Relaxed structures from a DFT study of Pd on Ru's site at the top of the slip by 1/3[-12-10] on (10-10) in Ru (P63/mmc)

They can include metastable forms and reference structures, such as a clean host or a free molecule. Learned potentials proposed many of the starting structures, and made any amorphous part.

A guest at one site (PdRu143), relaxed in r2SCAN with the slip held:
144
Lattice="5.4086 -8.5252 0 5.4086 8.5252 0 0.2704 0 21.2724" pbc="T T T"
Ru 5.408 -5.329 0.715
Ru 2.704 -1.065 0.714
Ru 5.409 -1.064 0.715
Ru 8.113 -1.066 0.715
Ru 2.704 3.197 0.714
Ru 5.409 3.196 0.715
Ru 8.113 3.198 0.715
Ru 5.408 7.46 0.715
Ru 4.056 -3.197 1.494
Ru 6.76 -3.197 1.494
Ru 1.35 1.066 1.495
Ru 4.058 1.066 1.495
Ru 6.762 1.066 1.492
Ru 9.464 1.066 1.494
Ru 4.056 5.328 1.494
Ru 6.76 5.328 1.494
Ru 4.058 -5.329 3.049
Ru 6.761 -5.328 3.05
Ru 1.352 -1.066 3.05
Ru 6.759 -1.065 3.049
Ru 9.467 -1.065 3.049
Ru 6.759 3.196 3.049
Ru 4.056 -1.067 3.05
Ru 4.056 3.198 3.05
Ru 5.414 -7.46 3.844
Ru 2.704 -3.194 3.833
Ru 5.408 -3.197 3.833
Ru 8.112 -3.199 3.833
Ru 2.703 1.066 3.829
Ru 5.404 1.066 3.844
Ru 8.114 1.066 3.831
Ru 5.408 5.328 3.833
Ru 5.406 -5.327 5.404
Ru 2.702 -1.059 5.404
Ru 5.411 -1.068 5.403
Ru 8.114 -1.068 5.4
Ru 2.702 3.191 5.404
Ru 5.411 3.199 5.403
Ru 8.114 3.2 5.4
Ru 5.406 7.458 5.404
Ru 4.057 -3.196 6.194
Ru 6.758 -3.195 6.195
Ru 1.341 1.066 6.194
Ru 4.073 1.066 6.173
Ru 6.76 1.066 6.198
Ru 9.465 1.066 6.201
Ru 4.057 5.327 6.194
Ru 6.758 5.326 6.195
Ru 4.055 -5.321 7.674
Ru 6.755 -5.294 7.673
Ru 1.347 -1.1 7.673
Ru 4.055 -1.084 7.671
Ru 6.769 -1.07 7.671
Ru 9.463 -1.073 7.674
Ru 4.055 3.216 7.671
Ru 6.769 3.202 7.671
Ru 5.383 -7.46 8.564
Ru 2.706 -3.2 8.57
Ru 5.402 -3.181 8.57
Ru 8.115 -3.194 8.57
Pd 2.704 1.066 8.583
Ru 5.44 1.066 8.569
Ru 8.115 1.066 8.556
Ru 5.402 5.312 8.57
Ru 4.327 -5.335 10.23
Ru 7.027 -5.321 10.228
Ru 1.618 -1.073 10.228
Ru 4.335 -1.089 10.238
Ru 7.027 -1.052 10.232
Ru 9.735 -1.059 10.23
Ru 4.335 3.22 10.238
Ru 7.027 3.183 10.232
Ru 5.679 -7.46 11.119
Ru 2.973 -3.203 11.124
Ru 5.682 -3.205 11.12
Ru 8.381 -3.191 11.124
Ru 2.982 1.066 11.145
Ru 5.67 1.066 11.122
Ru 8.383 1.066 11.122
Ru 5.682 5.336 11.12
Ru 5.678 -5.329 12.599
Ru 2.976 -1.073 12.597
Ru 5.68 -1.068 12.596
Ru 8.382 -1.065 12.596
Ru 2.976 3.204 12.597
Ru 5.68 3.199 12.596
Ru 8.382 3.196 12.596
Ru 5.678 7.461 12.599
Ru 4.327 -3.197 13.391
Ru 7.033 -3.199 13.393
Ru 1.624 1.066 13.389
Ru 4.324 1.066 13.39
Ru 7.029 1.066 13.392
Ru 9.735 1.066 13.391
Ru 4.327 5.329 13.391
Ru 7.033 5.33 13.393
Ru 4.327 -5.329 14.964
Ru 7.031 -5.329 14.964
Ru 1.622 -1.064 14.964
Ru 4.327 -1.065 14.964
Ru 7.031 -1.065 14.964
Ru 9.736 -1.065 14.964
Ru 4.327 3.197 14.964
Ru 7.031 3.196 14.964
Ru 5.678 -7.46 15.747
Ru 2.975 -3.197 15.746
Ru 5.679 -3.197 15.746
Ru 8.383 -3.197 15.746
Ru 2.974 1.066 15.748
Ru 5.68 1.066 15.748
Ru 8.383 1.066 15.746
Ru 5.679 5.328 15.746
Ru 5.678 -5.328 17.3
Ru 2.975 -1.066 17.3
Ru 5.68 -1.066 17.3
Ru 8.383 -1.066 17.301
Ru 2.975 3.197 17.3
Ru 5.68 3.197 17.3
Ru 8.383 3.197 17.301
Ru 5.678 7.459 17.3
Ru 4.327 -3.197 18.081
Ru 7.031 -3.197 18.081
Ru 1.622 1.066 18.08
Ru 4.327 1.066 18.081
Ru 7.031 1.066 18.081
Ru 9.736 1.066 18.082
Ru 4.327 5.328 18.081
Ru 7.031 5.328 18.081
Ru 4.327 -5.328 19.646
Ru 7.031 -5.328 19.647
Ru 1.623 -1.065 19.647
Ru 4.326 -1.065 19.647
Ru 7.031 -1.066 19.647
Ru 9.736 -1.065 19.646
Ru 4.326 3.197 19.647
Ru 7.031 3.197 19.647
Ru 5.68 -7.46 20.422
Ru 2.975 -3.197 20.421
Ru 5.679 -3.197 20.422
Ru 8.384 -3.197 20.421
Ru 2.975 1.066 20.421
Ru 5.678 1.066 20.422
Ru 8.384 1.066 20.423
Ru 5.679 5.328 20.422

A guest at one site (PdRu143), relaxed in r2SCAN with the slip held:
144
Lattice="5.4086 -8.5252 0 5.4086 8.5252 0 0.2704 0 21.2724" pbc="T T T"
Ru 5.408 -5.328 0.713
Ru 2.704 -1.066 0.712
Ru 5.409 -1.065 0.712
Ru 8.112 -1.065 0.712
Ru 2.705 3.197 0.713
Ru 5.411 3.197 0.71
Ru 8.111 3.197 0.712
Ru 5.409 7.459 0.712
Ru 4.056 -3.199 1.496
Ru 6.76 -3.197 1.492
Ru 1.352 1.066 1.492
Ru 4.058 1.068 1.496
Ru 6.761 1.068 1.495
Ru 9.464 1.068 1.496
Ru 4.058 5.326 1.496
Ru 6.761 5.326 1.495
Ru 1.352 -1.065 3.047
Ru 4.057 -1.066 3.05
Ru 6.761 -1.066 3.047
Ru 9.465 -1.065 3.05
Ru 6.761 3.197 3.048
Ru 4.066 -5.328 3.061
Ru 6.761 -5.328 3.051
Ru 4.046 3.197 3.064
Ru 5.409 -7.462 3.83
Ru 2.705 -3.197 3.831
Ru 5.409 -3.194 3.83
Ru 8.112 -3.193 3.83
Ru 2.703 1.062 3.83
Ru 5.408 1.065 3.832
Ru 8.114 1.066 3.831
Ru 5.408 5.329 3.832
Ru 5.398 -5.328 5.385
Ru 2.706 -1.068 5.398
Ru 5.406 -1.065 5.397
Ru 8.115 -1.064 5.398
Ru 2.718 3.197 5.378
Ru 5.409 3.197 5.407
Ru 8.11 3.197 5.405
Ru 5.406 7.459 5.397
Ru 4.06 -3.201 6.199
Ru 6.762 -3.168 6.19
Ru 1.354 1.037 6.19
Ru 4.052 1.068 6.195
Ru 6.76 1.067 6.194
Ru 9.469 1.07 6.199
Ru 4.052 5.326 6.195
Ru 6.76 5.327 6.194
Ru 4.051 -5.328 7.687
Pd 6.757 -5.328 7.717
Ru 1.354 -1.071 7.668
Ru 4.059 -1.065 7.67
Ru 6.763 -1.06 7.668
Ru 9.468 -1.066 7.67
Ru 4.056 3.197 7.684
Ru 6.761 3.197 7.674
Ru 5.391 -7.523 8.581
Ru 2.701 -3.193 8.558
Ru 5.391 -3.134 8.581
Ru 8.133 -3.132 8.579
Ru 2.724 1.001 8.579
Ru 5.409 1.065 8.561
Ru 8.11 1.062 8.558
Ru 5.409 5.329 8.561
Ru 4.334 -5.328 10.231
Ru 1.617 -1.073 10.23
Ru 4.327 -1.07 10.227
Ru 7.026 -1.058 10.23
Ru 9.735 -1.061 10.227
Ru 4.32 3.197 10.234
Ru 7.033 3.197 10.226
Ru 7.039 -5.328 10.293
Ru 5.679 -7.453 11.124
Ru 2.976 -3.2 11.12
Ru 5.679 -3.203 11.124
Ru 8.384 -3.199 11.126
Ru 2.976 1.068 11.126
Ru 5.677 1.068 11.122
Ru 8.384 1.069 11.12
Ru 5.677 5.325 11.122
Ru 5.677 -5.328 12.601
Ru 2.974 -1.067 12.593
Ru 5.678 -1.066 12.595
Ru 8.383 -1.064 12.593
Ru 2.977 3.197 12.591
Ru 5.681 3.197 12.598
Ru 8.384 3.197 12.598
Ru 5.678 7.46 12.595
Ru 4.326 -3.196 13.392
Ru 7.032 -3.194 13.394
Ru 1.623 1.063 13.394
Ru 4.327 1.066 13.392
Ru 7.031 1.065 13.39
Ru 9.734 1.065 13.392
Ru 4.327 5.328 13.392
Ru 7.031 5.329 13.39
Ru 4.325 -5.328 14.967
Ru 7.031 -5.328 14.965
Ru 1.622 -1.066 14.963
Ru 4.327 -1.066 14.963
Ru 7.031 -1.065 14.963
Ru 9.735 -1.066 14.963
Ru 4.329 3.197 14.969
Ru 7.031 3.197 14.964
Ru 5.679 -7.46 15.746
Ru 2.975 -3.196 15.746
Ru 5.679 -3.197 15.746
Ru 8.383 -3.197 15.747
Ru 2.974 1.066 15.747
Ru 5.679 1.065 15.746
Ru 8.383 1.065 15.746
Ru 5.679 5.329 15.746
Ru 5.679 -5.328 17.299
Ru 2.974 -1.066 17.3
Ru 5.68 -1.066 17.299
Ru 8.383 -1.066 17.3
Ru 2.975 3.197 17.299
Ru 5.68 3.197 17.299
Ru 8.382 3.197 17.3
Ru 5.68 7.46 17.299
Ru 4.326 -3.197 18.081
Ru 7.031 -3.197 18.081
Ru 1.623 1.066 18.081
Ru 4.327 1.066 18.08
Ru 7.031 1.066 18.08
Ru 9.735 1.066 18.081
Ru 4.327 5.328 18.08
Ru 7.031 5.328 18.08
Ru 4.328 -5.328 19.647
Ru 7.031 -5.328 19.648
Ru 1.623 -1.066 19.646
Ru 4.327 -1.066 19.646
Ru 7.031 -1.066 19.646
Ru 9.736 -1.066 19.646
Ru 4.326 3.197 19.648
Ru 7.031 3.197 19.649
Ru 5.679 -7.46 20.42
Ru 2.976 -3.197 20.421
Ru 5.679 -3.196 20.42
Ru 8.383 -3.196 20.421
Ru 2.975 1.065 20.421
Ru 5.678 1.065 20.421
Ru 8.384 1.066 20.421
Ru 5.678 5.329 20.421

A guest at one site (PdRu143), relaxed in r2SCAN with the slip held:
144
Lattice="5.4086 -8.5252 0 5.4086 8.5252 0 0.2704 0 21.2724" pbc="T T T"
Ru 5.409 -5.327 0.714
Ru 2.704 -1.066 0.714
Ru 5.408 -1.065 0.714
Ru 8.113 -1.065 0.714
Ru 2.704 3.198 0.714
Ru 5.408 3.196 0.714
Ru 8.113 3.196 0.714
Ru 5.409 7.459 0.714
Ru 4.057 -3.197 1.494
Ru 6.761 -3.199 1.495
Ru 1.352 1.066 1.492
Ru 4.053 1.066 1.506
Ru 6.761 1.066 1.494
Ru 9.468 1.066 1.506
Ru 4.057 5.328 1.494
Ru 6.761 5.33 1.495
Ru 4.055 -5.325 3.047
Ru 4.058 -1.069 3.047
Ru 6.761 -1.068 3.047
Ru 9.463 -1.069 3.047
Ru 4.058 3.2 3.047
Ru 6.761 3.199 3.047
Ru 6.761 -5.332 3.051
Ru 1.352 -1.062 3.051
Ru 5.391 -7.46 3.815
Ru 2.707 -3.201 3.829
Ru 5.405 -3.193 3.83
Ru 8.116 -3.193 3.829
Ru 2.721 1.066 3.817
Ru 5.407 1.066 3.835
Ru 8.116 1.066 3.835
Ru 5.405 5.324 3.83
Ru 5.399 -5.297 5.399
Ru 2.715 -1.099 5.398
Ru 5.408 -1.068 5.407
Ru 8.113 -1.068 5.407
Ru 2.715 3.231 5.398
Ru 5.408 3.199 5.407
Ru 8.113 3.199 5.407
Ru 5.399 7.428 5.399
Ru 4.056 -3.197 6.2
Ru 6.76 -3.191 6.196
Pd 1.353 1.066 6.176
Ru 4.075 1.066 6.197
Ru 6.761 1.066 6.2
Ru 9.447 1.066 6.199
Ru 4.056 5.329 6.2
Ru 6.76 5.322 6.196
Ru 4.059 -5.331 7.675
Ru 6.762 -5.297 7.683
Ru 1.353 -1.096 7.683
Ru 4.053 -1.064 7.674
Ru 6.761 -1.066 7.679
Ru 9.467 -1.062 7.675
Ru 4.053 3.195 7.674
Ru 6.761 3.198 7.679
Ru 5.44 -7.46 8.588
Ru 2.694 -3.196 8.57
Ru 5.411 -3.197 8.564
Ru 8.103 -3.198 8.57
Ru 2.686 1.066 8.581
Ru 5.413 1.066 8.567
Ru 8.111 1.066 8.571
Ru 5.411 5.328 8.564
Ru 4.324 -5.321 10.234
Ru 7.032 -5.331 10.239
Ru 1.623 -1.062 10.239
Ru 4.328 -1.07 10.234
Ru 7.033 -1.068 10.233
Ru 9.732 -1.073 10.234
Ru 4.328 3.202 10.234
Ru 7.033 3.2 10.233
Ru 5.668 -7.46 11.126
Ru 2.976 -3.199 11.124
Ru 5.681 -3.197 11.124
Ru 8.384 -3.195 11.124
Ru 2.982 1.066 11.112
Ru 5.68 1.066 11.122
Ru 8.381 1.066 11.122
Ru 5.681 5.329 11.124
Ru 5.678 -5.329 12.596
Ru 2.975 -1.063 12.592
Ru 5.678 -1.064 12.596
Ru 8.384 -1.065 12.599
Ru 2.975 3.195 12.592
Ru 5.678 3.196 12.596
Ru 8.384 3.196 12.599
Ru 5.678 7.461 12.596
Ru 4.327 -3.197 13.392
Ru 7.031 -3.197 13.391
Ru 1.622 1.066 13.388
Ru 4.329 1.066 13.393
Ru 7.031 1.066 13.393
Ru 9.734 1.066 13.394
Ru 4.327 5.328 13.392
Ru 7.031 5.328 13.391
Ru 4.326 -5.328 14.965
Ru 7.032 -5.328 14.963
Ru 1.623 -1.066 14.963
Ru 4.327 -1.066 14.964
Ru 7.031 -1.067 14.965
Ru 9.735 -1.066 14.965
Ru 4.327 3.197 14.964
Ru 7.031 3.198 14.965
Ru 5.679 -7.46 15.745
Ru 2.975 -3.197 15.746
Ru 5.679 -3.197 15.746
Ru 8.383 -3.197 15.746
Ru 2.975 1.066 15.746
Ru 5.679 1.066 15.745
Ru 8.382 1.066 15.746
Ru 5.679 5.328 15.746
Ru 5.679 -5.328 17.299
Ru 2.975 -1.066 17.3
Ru 5.679 -1.066 17.299
Ru 8.384 -1.066 17.299
Ru 2.975 3.197 17.3
Ru 5.679 3.197 17.299
Ru 8.384 3.197 17.299
Ru 5.679 7.46 17.299
Ru 4.327 -3.197 18.081
Ru 7.031 -3.198 18.081
Ru 1.623 1.066 18.081
Ru 4.325 1.066 18.08
Ru 7.031 1.066 18.083
Ru 9.737 1.066 18.08
Ru 4.327 5.328 18.081
Ru 7.031 5.329 18.081
Ru 4.327 -5.329 19.646
Ru 7.031 -5.329 19.646
Ru 1.623 -1.065 19.646
Ru 4.327 -1.064 19.646
Ru 7.031 -1.067 19.647
Ru 9.735 -1.064 19.646
Ru 4.327 3.196 19.646
Ru 7.031 3.198 19.647
Ru 5.678 -7.46 20.421
Ru 2.975 -3.197 20.419
Ru 5.679 -3.197 20.419
Ru 8.383 -3.197 20.419
Ru 2.975 1.066 20.421
Ru 5.682 1.066 20.417
Ru 8.38 1.066 20.418
Ru 5.679 5.329 20.419

A guest at one site (PdRu143), relaxed in r2SCAN with the slip held:
144
Lattice="5.4086 -8.5252 0 5.4086 8.5252 0 0.2704 0 21.2724" pbc="T T T"
Ru 5.391 -5.328 0.721
Ru 2.704 -1.071 0.715
Ru 5.409 -1.065 0.717
Ru 8.113 -1.06 0.715
Pd 2.704 3.197 0.713
Ru 5.426 3.197 0.721
Ru 8.113 3.197 0.717
Ru 5.409 7.459 0.717
Ru 4.054 -3.196 1.497
Ru 6.755 -3.167 1.502
Ru 1.346 1.035 1.502
Ru 4.062 1.035 1.502
Ru 6.763 1.065 1.497
Ru 9.463 1.065 1.497
Ru 6.763 5.329 1.497
Ru 4.062 5.359 1.502
Ru 4.056 -5.328 3.051
Ru 6.746 -5.328 3.068
Ru 1.351 -1.07 3.054
Ru 4.058 -1.069 3.054
Ru 6.759 -1.062 3.054
Ru 9.466 -1.062 3.054
Ru 4.071 3.197 3.067
Ru 6.761 3.197 3.051
Ru 5.407 -7.462 3.836
Ru 2.704 -3.194 3.839
Ru 5.407 -3.194 3.836
Ru 8.113 -3.2 3.832
Ru 2.704 1.069 3.832
Ru 5.41 1.063 3.836
Ru 8.113 1.063 3.839
Ru 5.41 5.331 3.836
Ru 5.414 -5.328 5.395
Ru 2.704 -1.064 5.408
Ru 5.409 -1.066 5.407
Ru 8.113 -1.068 5.408
Ru 2.704 3.197 5.411
Ru 5.404 3.197 5.395
Ru 8.113 3.197 5.407
Ru 5.409 7.459 5.407
Ru 4.057 -3.198 6.203
Ru 6.761 -3.196 6.203
Ru 1.352 1.065 6.203
Ru 4.056 1.065 6.203
Ru 6.76 1.066 6.203
Ru 9.466 1.066 6.203
Ru 4.056 5.329 6.203
Ru 6.76 5.328 6.203
Ru 4.057 -5.328 7.678
Ru 6.759 -5.328 7.675
Ru 1.352 -1.065 7.677
Ru 4.057 -1.065 7.677
Ru 6.76 -1.066 7.677
Ru 9.465 -1.066 7.677
Ru 4.059 3.197 7.675
Ru 6.76 3.197 7.677
Ru 5.408 -7.457 8.565
Ru 2.705 -3.196 8.565
Ru 5.408 -3.199 8.565
Ru 8.113 -3.199 8.565
Ru 2.704 1.067 8.565
Ru 5.409 1.068 8.565
Ru 8.113 1.065 8.565
Ru 5.409 5.326 8.565
Ru 4.328 -5.328 10.232
Ru 7.031 -5.328 10.231
Ru 1.623 -1.066 10.232
Ru 4.327 -1.066 10.232
Ru 7.032 -1.065 10.232
Ru 9.735 -1.065 10.232
Ru 4.326 3.197 10.231
Ru 7.03 3.197 10.231
Ru 5.679 -7.46 11.12
Ru 2.975 -3.198 11.121
Ru 5.679 -3.197 11.12
Ru 8.383 -3.197 11.121
Ru 2.975 1.066 11.121
Ru 5.679 1.066 11.12
Ru 8.383 1.066 11.121
Ru 5.679 5.328 11.12
Ru 5.68 -5.328 12.594
Ru 2.975 -1.066 12.595
Ru 5.679 -1.066 12.594
Ru 8.383 -1.066 12.595
Ru 2.975 3.197 12.595
Ru 5.678 3.197 12.594
Ru 8.383 3.197 12.598
Ru 5.679 7.459 12.594
Ru 4.327 -3.197 13.389
Ru 7.031 -3.197 13.389
Ru 1.623 1.065 13.389
Ru 4.327 1.065 13.389
Ru 7.03 1.065 13.389
Ru 9.736 1.065 13.389
Ru 4.327 5.328 13.389
Ru 7.03 5.329 13.389
Ru 4.325 -5.328 14.96
Ru 7.032 -5.328 14.962
Ru 1.622 -1.067 14.961
Ru 4.327 -1.066 14.961
Ru 7.031 -1.065 14.961
Ru 9.736 -1.065 14.961
Ru 4.326 3.197 14.962
Ru 7.033 3.197 14.959
Ru 5.678 -7.458 15.746
Ru 2.975 -3.199 15.744
Ru 5.678 -3.199 15.746
Ru 8.383 -3.196 15.741
Ru 2.975 1.065 15.741
Ru 5.68 1.067 15.746
Ru 8.383 1.068 15.744
Ru 5.68 5.326 15.746
Ru 5.686 -5.328 17.309
Ru 2.975 -1.066 17.296
Ru 5.679 -1.066 17.298
Ru 8.383 -1.066 17.296
Ru 2.975 3.197 17.297
Ru 5.672 3.197 17.309
Ru 8.383 3.197 17.297
Ru 5.679 7.46 17.298
Ru 4.328 -3.197 18.08
Ru 7.031 -3.194 18.077
Ru 1.622 1.062 18.077
Ru 4.327 1.062 18.077
Ru 7.03 1.065 18.08
Ru 9.736 1.065 18.08
Ru 4.327 5.332 18.077
Ru 7.03 5.329 18.08
Ru 4.324 -5.328 19.646
Ru 7.024 -5.328 19.627
Ru 1.621 -1.07 19.643
Ru 4.328 -1.07 19.643
Ru 7.03 -1.061 19.643
Ru 9.737 -1.061 19.643
Ru 4.334 3.197 19.626
Ru 7.034 3.197 19.646
Ru 5.681 -7.46 20.423
Ru 2.975 -3.196 20.419
Ru 5.681 -3.197 20.423
Ru 8.383 -3.166 20.411
Ru 2.975 1.035 20.411
Ru 5.677 1.066 20.423
Ru 8.383 1.065 20.419
Ru 5.677 5.328 20.423

A guest at one site (PdRu143), relaxed in r2SCAN with the slip held:
144
Lattice="5.4086 -8.5252 0 5.4086 8.5252 0 0.2704 0 21.2724" pbc="T T T"
Ru 5.394 -5.328 0.732
Ru 2.706 -1.069 0.719
Ru 5.407 -1.063 0.719
Ru 8.115 -1.063 0.719
Ru 2.718 3.197 0.732
Ru 5.408 3.197 0.715
Ru 8.113 3.197 0.715
Ru 5.407 7.457 0.719
Ru 4.055 -3.194 1.5
Ru 6.761 -3.2 1.496
Ru 1.352 1.069 1.496
Ru 4.058 1.063 1.5
Ru 6.761 1.064 1.502
Ru 9.463 1.063 1.5
Ru 4.058 5.331 1.5
Ru 6.761 5.33 1.502
Ru 4.061 -5.328 3.041
Ru 4.052 3.197 3.041
Ru 6.761 -5.328 3.055
Ru 1.352 -1.063 3.052
Ru 4.056 -1.066 3.052
Ru 6.761 -1.068 3.052
Ru 9.465 -1.066 3.052
Ru 6.761 3.197 3.052
Ru 5.409 -7.461 3.834
Ru 2.705 -3.198 3.834
Ru 5.409 -3.196 3.834
Ru 8.112 -3.196 3.834
Ru 2.704 1.065 3.834
Ru 5.407 1.066 3.834
Ru 8.114 1.066 3.834
Ru 5.407 5.328 3.834
Ru 5.408 -5.328 5.407
Ru 2.704 -1.066 5.408
Ru 5.409 -1.066 5.408
Ru 8.112 -1.065 5.408
Ru 2.705 3.197 5.406
Ru 5.412 3.197 5.409
Ru 8.11 3.197 5.41
Ru 5.409 7.459 5.408
Ru 4.056 -3.198 6.202
Ru 6.761 -3.197 6.203
Ru 1.352 1.066 6.203
Ru 4.056 1.066 6.202
Ru 6.761 1.065 6.202
Ru 9.465 1.066 6.202
Ru 4.056 5.328 6.202
Ru 6.761 5.329 6.202
Ru 4.057 -5.328 7.675
Ru 6.761 -5.328 7.675
Ru 1.352 -1.065 7.675
Ru 4.056 -1.066 7.675
Ru 6.761 -1.066 7.675
Ru 9.465 -1.066 7.675
Ru 4.056 3.197 7.675
Ru 6.76 3.197 7.675
Ru 5.409 -7.46 8.564
Ru 2.704 -3.197 8.565
Ru 5.409 -3.197 8.564
Ru 8.113 -3.198 8.564
Ru 2.704 1.066 8.564
Ru 5.408 1.065 8.564
Ru 8.113 1.065 8.565
Ru 5.408 5.329 8.564
Ru 4.327 -5.328 10.232
Ru 7.031 -5.328 10.232
Ru 1.623 -1.065 10.232
Ru 4.327 -1.066 10.231
Ru 7.031 -1.067 10.232
Ru 9.735 -1.065 10.231
Ru 4.327 3.197 10.231
Ru 7.032 3.197 10.233
Ru 5.678 -7.459 11.12
Ru 2.975 -3.196 11.12
Ru 5.678 -3.197 11.12
Ru 8.384 -3.197 11.12
Ru 2.976 1.066 11.12
Ru 5.679 1.065 11.119
Ru 8.384 1.065 11.12
Ru 5.679 5.329 11.119
Ru 5.679 -5.328 12.593
Ru 2.975 -1.066 12.592
Ru 5.679 -1.066 12.592
Ru 8.383 -1.066 12.592
Ru 2.974 3.197 12.593
Ru 5.684 3.197 12.59
Ru 8.379 3.197 12.59
Ru 5.679 7.459 12.592
Ru 4.326 -3.199 13.39
Ru 7.031 -3.197 13.386
Ru 1.623 1.065 13.386
Ru 4.327 1.067 13.39
Ru 7.031 1.067 13.389
Ru 9.735 1.067 13.39
Ru 4.327 5.326 13.39
Ru 7.031 5.327 13.389
Ru 4.334 -5.328 14.973
Ru 7.031 -5.328 14.962
Ru 1.623 -1.065 14.959
Ru 4.327 -1.066 14.962
Ru 7.031 -1.066 14.959
Ru 9.735 -1.066 14.962
Ru 4.32 3.197 14.973
Ru 7.031 3.197 14.959
Ru 5.679 -7.464 15.742
Ru 2.975 -3.197 15.744
Ru 5.679 -3.193 15.742
Ru 8.384 -3.193 15.742
Ru 2.975 1.062 15.742
Ru 5.679 1.065 15.744
Ru 8.383 1.065 15.744
Ru 5.679 5.329 15.744
Ru 5.672 -5.328 17.278
Ru 2.977 -1.07 17.295
Ru 5.677 -1.061 17.295
Ru 8.385 -1.061 17.295
Ru 2.981 3.197 17.278
Ru 5.681 3.197 17.298
Ru 8.381 3.197 17.298
Ru 5.677 7.455 17.295
Ru 4.329 -3.197 18.081
Ru 7.031 -3.164 18.071
Ru 1.623 1.033 18.071
Ru 4.325 1.066 18.081
Ru 7.031 1.065 18.079
Ru 9.738 1.066 18.081
Ru 4.325 5.328 18.081
Ru 7.031 5.329 18.079
Pd 7.031 -5.328 19.646
Ru 1.623 -1.071 19.647
Ru 4.327 -1.066 19.649
Ru 7.031 -1.06 19.647
Ru 9.735 -1.066 19.649
Ru 7.031 3.197 19.649
Ru 4.309 -5.328 19.653
Ru 4.344 3.197 19.653
Ru 5.672 -7.49 20.426
Ru 2.972 -3.196 20.422
Ru 5.672 -3.166 20.426
Ru 8.39 -3.166 20.426
Ru 2.981 1.035 20.426
Ru 5.681 1.065 20.422
Ru 8.381 1.064 20.422
Ru 5.681 5.329 20.422
